Relaxed point defects in ScPd15Cu4 (P4/mmm)

Each is one defect in a periodic cell, named by the atoms that it adds and removes. Nearby atoms may have rearranged, and its site needn't be the most stable one. Unless it was free, the lattice is the bulk crystal's, which may come from another functional.

One interstitial O atom (Cu20OPd75Sc5), relaxed in r2SCAN with the lattice free:
101
Lattice="7.7405 -3.895 0 11.61 3.8935 0 23.2201 7.787 19.3113" pbc="T T T"
Pd 5.821 -0.009 2.05
Pd 13.534 0 2.05
Pd 15.483 1.942 2.043
Pd 11.619 -1.975 2.052
Pd 17.414 0.03 2.079
Pd 19.363 1.929 2.055
Pd 7.736 1.966 2.052
Pd 11.602 1.955 2.055
Pd 13.551 3.855 2.079
Pd 9.678 -0.004 2.197
Cu 11.619 -0.005 4.005
Cu 15.475 0.003 3.99
Pd 5.807 1.943 3.96
Pd 13.546 1.934 3.97
Pd 21.295 1.907 3.985
Pd 9.67 1.977 3.985
Pd 17.419 1.95 3.97
Cu 11.612 3.89 3.993
Cu 15.49 3.882 3.99
Cu 19.346 3.89 4.005
Pd 13.547 -0.005 5.877
Pd 17.418 0.003 5.879
Pd 11.612 1.942 5.88
Pd 15.483 1.942 5.873
Pd 19.353 1.942 5.88
Pd 23.23 1.937 5.877
Pd 13.547 3.881 5.879
Pd 17.419 3.89 5.877
Pd 21.288 3.889 5.869
Pd 19.345 5.841 5.877
Pd 13.547 1.941 7.769
Pd 17.418 1.943 7.769
Pd 21.291 1.943 7.765
Cu 11.612 3.89 7.756
Cu 15.482 3.888 7.756
Cu 19.354 3.89 7.753
Cu 23.221 3.888 7.753
Cu 27.093 3.89 7.756
Pd 17.417 5.837 7.769
Pd 21.284 5.835 7.765
Pd 15.483 1.942 9.648
Pd 19.353 1.944 9.648
Pd 23.224 1.942 9.648
Pd 13.545 3.891 9.648
Pd 17.417 3.889 9.648
Pd 21.288 3.889 9.648
Pd 25.158 3.889 9.648
Pd 29.03 3.887 9.648
Pd 19.352 5.836 9.648
Pd 23.222 5.834 9.648
Pd 21.291 1.943 11.53
Cu 15.482 3.888 11.539
Cu 19.354 3.89 11.543
Cu 23.221 3.888 11.543
Cu 27.093 3.89 11.539
Pd 17.417 5.837 11.526
Pd 21.284 5.835 11.53
Pd 25.157 5.835 11.526
Pd 29.028 5.837 11.526
Cu 23.222 7.783 11.539
Pd 23.23 1.937 13.418
Pd 21.288 3.889 13.426
Pd 25.157 3.888 13.418
Pd 29.028 3.897 13.416
Pd 19.345 5.841 13.418
Pd 23.222 5.836 13.415
Pd 27.093 5.836 13.422
Pd 30.963 5.836 13.415
Pd 25.157 7.775 13.416
Pd 29.029 7.783 13.418
Cu 23.229 3.888 15.29
Cu 27.085 3.896 15.305
Pd 25.156 5.828 15.326
Pd 29.029 5.844 15.326
Pd 32.905 5.801 15.311
Pd 21.28 5.871 15.311
Cu 23.222 7.783 15.302
Cu 27.1 7.775 15.305
Cu 30.956 7.783 15.29
Pd 29.027 9.73 15.335
Pd 32.898 7.783 17.099
Pd 29.024 3.923 17.216
Pd 23.212 5.849 17.24
Pd 30.973 5.823 17.24
Pd 34.839 5.812 17.243
Pd 25.161 7.748 17.216
Pd 29.042 7.778 17.246
Pd 36.754 7.787 17.246
Pd 30.956 9.753 17.243
Pd 27.093 5.836 17.252
Pd 32.925 5.608 19.303
Pd 29.037 5.805 19.303
Sc 27.142 7.745 19.303
Sc 23.222 7.783 19.303
Sc 30.887 7.775 19.303
O 32.898 7.783 19.303
Sc 34.909 7.79 19.303
Sc 38.653 7.82 19.303
Pd 29.027 9.73 19.303
Pd 36.759 9.76 19.303
Pd 32.87 9.957 19.303
